Relaxed structures from a DFT study of SiMeCl3 adsorbed on a free monolayer of MoS2

They can include metastable forms and reference structures, such as a clean host or a free molecule. Learned potentials proposed many of the starting structures, and made any amorphous part.

A slab (CCl3H3Mo16S32Si), relaxed in r2SCAN+rVV10 with the first atom held:
56
Lattice="12.6927 0 0 -6.3464 10.9922 0 0 0 24" pbc="T T F"
S 1.587 0.916 5
S 4.76 0.915 5
S 7.933 0.915 5
S 11.106 0.915 5
S -0.001 3.664 5
S 3.173 3.664 5
S 6.347 3.664 4.999
S 9.52 3.664 4.999
S -1.587 6.411 5
S 1.587 6.412 5
S 4.759 6.413 5
S 7.933 6.412 5
S -3.173 9.16 5
S 0.001 9.16 5.001
S 3.173 9.16 5.002
S 6.346 9.161 5.001
Mo 0 1.832 6.555
Mo 3.173 1.832 6.555
Mo 6.347 1.831 6.555
Mo 9.52 1.832 6.555
Mo -1.587 4.579 6.556
Mo 1.586 4.58 6.555
Mo 4.76 4.58 6.554
Mo 7.933 4.579 6.556
Mo -3.173 7.328 6.555
Mo 0.001 7.328 6.555
Mo 3.173 7.328 6.556
Mo 6.346 7.328 6.555
Mo -4.76 10.076 6.556
Mo -1.586 10.076 6.556
Mo 1.587 10.076 6.557
Mo 4.76 10.076 6.557
S 1.586 0.916 8.111
S 4.76 0.916 8.111
S 7.933 0.917 8.112
S 11.106 0.917 8.112
S 0.001 3.663 8.11
S 3.173 3.664 8.11
S 6.345 3.663 8.109
S 9.519 3.662 8.109
S -1.586 6.411 8.11
S 1.586 6.411 8.112
S 4.76 6.411 8.111
S 7.931 6.411 8.109
S -3.173 9.161 8.111
S 0 9.16 8.112
S 3.173 9.16 8.112
S 6.346 9.16 8.112
H -3.176 7.268 10.527
Cl -1.542 4.451 11.365
Cl 7.842 4.459 11.354
C -3.19 7.175 11.614
H -4.083 7.672 11.996
H -2.307 7.671 12.02
Si 9.496 5.402 12.094
Cl 9.487 5.199 14.122

A slab (CCl3H3Mo16S32Si), relaxed in r2SCAN+rVV10 with the first atom held:
56
Lattice="12.6927 0 0 -6.3464 10.9922 0 0 0 24" pbc="T T F"
S 1.587 0.916 5
S 4.76 0.916 4.999
S 7.934 0.916 4.999
S 11.106 0.915 5.001
S 0.001 3.663 5
S 3.174 3.664 5
S 6.346 3.664 5
S 9.52 3.663 4.999
S -1.586 6.412 4.999
S 1.587 6.412 4.999
S 4.76 6.411 5
S 7.933 6.412 4.998
S -3.173 9.16 4.999
S 0 9.16 4.999
S 3.175 9.16 4.999
S 6.346 9.16 4.999
Mo 0.001 1.832 6.555
Mo 3.174 1.832 6.555
Mo 6.347 1.832 6.554
Mo 9.519 1.832 6.556
Mo -1.587 4.58 6.554
Mo 1.588 4.58 6.555
Mo 4.76 4.58 6.556
Mo 7.933 4.58 6.554
Mo -3.173 7.328 6.554
Mo 0.001 7.328 6.555
Mo 3.174 7.328 6.554
Mo 6.347 7.327 6.554
Mo -4.76 10.075 6.554
Mo -1.586 10.076 6.555
Mo 1.587 10.076 6.554
Mo 4.76 10.075 6.556
S 1.588 0.914 8.11
S 4.761 0.915 8.11
S 7.932 0.915 8.11
S 11.106 0.915 8.11
S -0.001 3.666 8.11
S 3.174 3.664 8.111
S 6.348 3.663 8.111
S 9.519 3.666 8.11
S -1.587 6.412 8.11
S 1.587 6.412 8.11
S 4.761 6.413 8.111
S 7.933 6.412 8.11
S -3.173 9.159 8.11
S 0.001 9.16 8.11
S 3.172 9.159 8.11
S 6.348 9.158 8.11
H 0.037 1.868 10.536
Cl 9.47 1.875 11.385
Cl 4.798 10.012 11.383
C -0.038 1.824 11.624
H 0.842 1.311 12.015
H -0.057 2.842 12.015
Si 11.128 0.928 12.112
Cl 10.964 0.831 14.141
